Relaxed surfaces of GeAl5Ti2 (P-4m2)

Miller indices refer to the conventional cell with roughly a = 3.8 Å, c = 8.6 Å. A slab's termination, or an adsorbate's site, needn't be the most stable one. Unless it was free, the lattice is the bulk crystal's, which may come from another functional.

A (112) slab (20 Al, 4 Ge and 8 Ti atoms), relaxed in RPBE:
32
Lattice="5.4637 0 0 0 10.2251 0 0 0 21.7277" pbc="T T F"
Al 1.379 4.754 7.143
Al 2.8 2.241 7.346
Al 5.442 2.233 7.325
Al 1.412 10.035 7.252
Al 2.703 7.297 7.391
Ge 5.349 7.302 7.428
Ti 4.104 4.757 7.53
Ti 4.121 9.769 7.499
Ti 1.384 3.333 9.65
Ti 1.347 8.389 9.634
Al 0.006 0.71 9.674
Al 2.728 0.707 9.68
Al 4.117 3.139 9.683
Al 0.007 5.839 9.713
Ge 2.724 5.832 9.704
Al 4.084 8.405 9.807
Al 1.353 1.827 11.921
Al 2.739 4.393 12.014
Ge 5.456 4.4 12.023
Al 1.385 7.093 12.044
Al 5.46 9.525 12.048
Ti 4.079 1.843 12.093
Ti 4.116 6.899 12.078
Al 2.738 9.522 12.053
Ti 1.389 0.463 14.229
Ti 1.372 5.475 14.197
Ge 2.618 2.93 14.299
Al 5.435 2.935 14.337
Al 0.068 7.991 14.382
Al 2.71 7.999 14.403
Al 4.144 0.197 14.475
Al 4.111 5.478 14.584

A (112) slab with H added as an adsorbate (40 Al, 8 Ge, 1 H and 16 Ti atoms), relaxed in RPBE with the first 32 atoms held:
65
Lattice="-10.9274 0 0 -5.4637 -10.2251 0 0 0 21.7277" pbc="T T F"
Al -9.548 -5.471 5.893
Al -4.084 -5.471 5.893
Al -9.515 -0.19 6.002
Al -4.051 -0.19 6.002
Al -13.592 -7.985 6.096
Al -10.949 -7.992 6.075
Al -8.128 -7.985 6.096
Al -5.485 -7.992 6.075
Al -8.225 -2.928 6.141
Al -2.761 -2.928 6.141
Ge -11.042 -2.923 6.178
Ge -5.578 -2.923 6.178
Ti -6.806 -0.456 6.249
Ti -1.342 -0.456 6.249
Ti -12.287 -5.469 6.28
Ti -6.823 -5.469 6.28
Al -13.663 -9.518 8.43
Al -10.921 -9.515 8.424
Al -8.2 -9.518 8.43
Al -5.458 -9.515 8.424
Al -12.275 -7.086 8.433
Al -6.811 -7.086 8.433
Ti -9.543 -6.892 8.4
Ti -4.079 -6.892 8.4
Ti -9.581 -1.836 8.384
Ti -4.117 -1.836 8.384
Al -10.92 -4.386 8.463
Ge -8.203 -4.393 8.454
Al -5.456 -4.386 8.463
Ge -2.739 -4.393 8.454
Al -6.843 -1.82 8.557
Al -1.379 -1.82 8.557
Al -15.04 -8.406 10.679
Al -9.572 -8.401 10.677
Ge -5.469 -5.802 10.743
Ti -6.839 -8.39 10.844
Al -13.653 -5.835 10.761
Ge -10.928 -5.825 10.779
Al -8.181 -5.838 10.773
Ti -12.279 -3.332 10.827
Ti -6.816 -3.321 10.824
Al -9.546 -3.138 10.797
Al -4.089 -3.134 10.79
Al -10.938 -0.708 10.797
Al -8.204 -0.702 10.806
Al -5.478 -0.7 10.8
Al -2.738 -0.712 10.792
Ti -12.318 -8.381 10.858
Ti -4.096 -4.747 12.935
Ti -9.54 -9.769 12.984
Ti -15.063 -9.732 13.018
Ti -9.552 -4.754 12.957
Ge -13.768 -7.263 13.06
Al -10.94 -7.294 13.098
Ge -8.271 -7.306 13.065
Al -5.478 -7.25 13.05
Al -10.866 -2.251 13.132
Al -5.406 -2.235 13.134
Al -6.807 -10.089 13.196
Al -12.265 -10.04 13.213
Al -8.226 -2.238 13.165
Al -2.765 -2.245 13.154
Al -12.282 -4.754 13.335
Al -6.818 -4.734 13.352
H -5.451 -8.92 14.125

A (112) slab with H added as an adsorbate (40 Al, 8 Ge, 1 H and 16 Ti atoms), relaxed in RPBE with the first 32 atoms held:
65
Lattice="-10.9274 0 0 -5.4637 -10.2251 0 0 0 21.7277" pbc="T T F"
Al -9.548 -5.471 5.893
Al -4.084 -5.471 5.893
Al -9.515 -0.19 6.002
Al -4.051 -0.19 6.002
Al -13.592 -7.985 6.096
Al -10.949 -7.992 6.075
Al -8.128 -7.985 6.096
Al -5.485 -7.992 6.075
Al -8.225 -2.928 6.141
Al -2.761 -2.928 6.141
Ge -11.042 -2.923 6.178
Ge -5.578 -2.923 6.178
Ti -6.806 -0.456 6.249
Ti -1.342 -0.456 6.249
Ti -12.287 -5.469 6.28
Ti -6.823 -5.469 6.28
Al -13.663 -9.518 8.43
Al -10.921 -9.515 8.424
Al -8.2 -9.518 8.43
Al -5.458 -9.515 8.424
Al -12.275 -7.086 8.433
Al -6.811 -7.086 8.433
Ti -9.543 -6.892 8.4
Ti -4.079 -6.892 8.4
Ti -9.581 -1.836 8.384
Ti -4.117 -1.836 8.384
Al -10.92 -4.386 8.463
Ge -8.203 -4.393 8.454
Al -5.456 -4.386 8.463
Ge -2.739 -4.393 8.454
Al -6.843 -1.82 8.557
Al -1.379 -1.82 8.557
Al -15.025 -8.398 10.675
Al -9.561 -8.399 10.668
Ti -12.297 -8.398 10.812
Ti -6.833 -8.368 10.834
Al -13.639 -5.843 10.783
Ge -10.922 -5.842 10.765
Al -8.18 -5.828 10.768
Ge -5.459 -5.825 10.773
Ti -6.816 -3.325 10.837
Al -9.558 -3.134 10.805
Al -4.093 -3.143 10.791
Al -10.943 -0.701 10.811
Al -8.195 -0.705 10.802
Al -5.468 -0.705 10.801
Al -2.73 -0.677 10.766
Ti -12.305 -3.336 10.872
Ti -14.999 -9.761 12.983
Ti -9.531 -9.754 12.97
Ge -13.729 -7.351 13.05
Ge -8.293 -7.294 13.049
Ti -9.54 -4.757 12.96
Ti -4.023 -4.714 12.996
Al -10.95 -7.312 13.09
Al -5.463 -7.275 13.099
Al -5.395 -2.22 13.149
Al -2.761 -2.095 13.064
Al -12.244 -10.007 13.224
Al -6.772 -9.958 13.244
Al -10.876 -2.23 13.151
Al -8.22 -2.214 13.157
Al -12.249 -4.817 13.32
Al -6.784 -4.736 13.341
H -2.695 -4.368 14.333

A (112) slab with N added as an adsorbate (40 Al, 8 Ge, 1 N and 16 Ti atoms), relaxed in RPBE with the first 32 atoms held:
65
Lattice="-10.9274 0 0 -5.4637 -10.2251 0 0 0 21.7277" pbc="T T F"
Al -9.548 -5.471 5.893
Al -4.084 -5.471 5.893
Al -9.515 -0.19 6.002
Al -4.051 -0.19 6.002
Al -13.592 -7.985 6.096
Al -10.949 -7.992 6.075
Al -8.128 -7.985 6.096
Al -5.485 -7.992 6.075
Al -8.225 -2.928 6.141
Al -2.761 -2.928 6.141
Ge -11.042 -2.923 6.178
Ge -5.578 -2.923 6.178
Ti -6.806 -0.456 6.249
Ti -1.342 -0.456 6.249
Ti -12.287 -5.469 6.28
Ti -6.823 -5.469 6.28
Al -13.663 -9.518 8.43
Al -10.921 -9.515 8.424
Al -8.2 -9.518 8.43
Al -5.458 -9.515 8.424
Al -12.275 -7.086 8.433
Al -6.811 -7.086 8.433
Ti -9.543 -6.892 8.4
Ti -4.079 -6.892 8.4
Ti -9.581 -1.836 8.384
Ti -4.117 -1.836 8.384
Al -10.92 -4.386 8.463
Ge -8.203 -4.393 8.454
Al -5.456 -4.386 8.463
Ge -2.739 -4.393 8.454
Al -6.843 -1.82 8.557
Al -1.379 -1.82 8.557
Al -15.036 -8.394 10.677
Al -9.571 -8.392 10.674
Ge -5.463 -5.866 10.737
Ti -12.312 -8.385 10.813
Al -13.653 -5.836 10.778
Ge -10.939 -5.836 10.765
Al -8.181 -5.831 10.78
Ti -12.276 -3.329 10.841
Al -9.54 -3.128 10.806
Al -4.075 -3.138 10.787
Al -10.938 -0.697 10.8
Al -8.187 -0.708 10.808
Al -5.467 -0.688 10.771
Al -2.73 -0.706 10.81
Ti -6.841 -8.371 10.871
Ti -6.794 -3.331 10.853
Ti -15.012 -9.774 12.979
Ti -9.561 -9.764 12.974
Ge -13.74 -7.377 13.025
Ge -8.354 -7.318 13.041
Ti -9.626 -4.762 12.95
Ti -4.222 -4.779 13.011
Al -10.988 -7.296 13.09
Al -10.883 -2.234 13.14
Al -5.413 -2.122 13.061
Al -12.268 -9.959 13.241
Al -6.791 -10.041 13.247
Al -8.236 -2.204 13.175
Al -2.778 -2.218 13.178
Al -5.5 -7.405 13.281
Al -12.352 -4.761 13.366
Al -7.004 -4.742 13.4
N -5.505 -5.671 14.043

A (112) slab with N added as an adsorbate (40 Al, 8 Ge, 1 N and 16 Ti atoms), relaxed in RPBE with the first 32 atoms held:
65
Lattice="-10.9274 0 0 -5.4637 -10.2251 0 0 0 21.7277" pbc="T T F"
Al -9.548 -5.471 5.893
Al -4.084 -5.471 5.893
Al -9.515 -0.19 6.002
Al -4.051 -0.19 6.002
Al -13.592 -7.985 6.096
Al -10.949 -7.992 6.075
Al -8.128 -7.985 6.096
Al -5.485 -7.992 6.075
Al -8.225 -2.928 6.141
Al -2.761 -2.928 6.141
Ge -11.042 -2.923 6.178
Ge -5.578 -2.923 6.178
Ti -6.806 -0.456 6.249
Ti -1.342 -0.456 6.249
Ti -12.287 -5.469 6.28
Ti -6.823 -5.469 6.28
Al -13.663 -9.518 8.43
Al -10.921 -9.515 8.424
Al -8.2 -9.518 8.43
Al -5.458 -9.515 8.424
Al -12.275 -7.086 8.433
Al -6.811 -7.086 8.433
Ti -9.543 -6.892 8.4
Ti -4.079 -6.892 8.4
Ti -9.581 -1.836 8.384
Ti -4.117 -1.836 8.384
Al -10.92 -4.386 8.463
Ge -8.203 -4.393 8.454
Al -5.456 -4.386 8.463
Ge -2.739 -4.393 8.454
Al -6.843 -1.82 8.557
Al -1.379 -1.82 8.557
Al -15.052 -8.406 10.658
Al -9.587 -8.394 10.679
Al -13.661 -5.832 10.74
Ge -10.938 -5.831 10.774
Al -8.19 -5.825 10.768
Ge -5.47 -5.825 10.77
Ti -12.276 -3.342 10.812
Ti -6.81 -3.313 10.848
Al -9.538 -3.108 10.816
Al -4.079 -3.125 10.79
Al -10.927 -0.71 10.818
Al -8.179 -0.721 10.768
Al -5.486 -0.697 10.823
Al -2.726 -0.707 10.801
Ti -12.339 -8.386 10.859
Ti -6.856 -8.387 10.875
Ti -9.564 -4.74 12.949
Ti -4.085 -4.747 12.93
Ti -14.877 -9.775 13.032
Ti -9.492 -9.762 12.99
Ge -13.769 -7.215 13.017
Al -10.938 -7.299 13.128
Ge -8.305 -7.27 13.061
Al -5.495 -7.264 13.108
Al -10.904 -2.338 13.14
Al -5.354 -2.235 13.112
Al -2.73 -2.239 13.15
Al -6.729 -10.076 13.236
Al -12.28 -4.775 13.33
Al -6.813 -4.752 13.349
Al -8.232 -2.306 13.318
Al -12.095 -9.966 13.368
N -8.202 -0.539 14.047
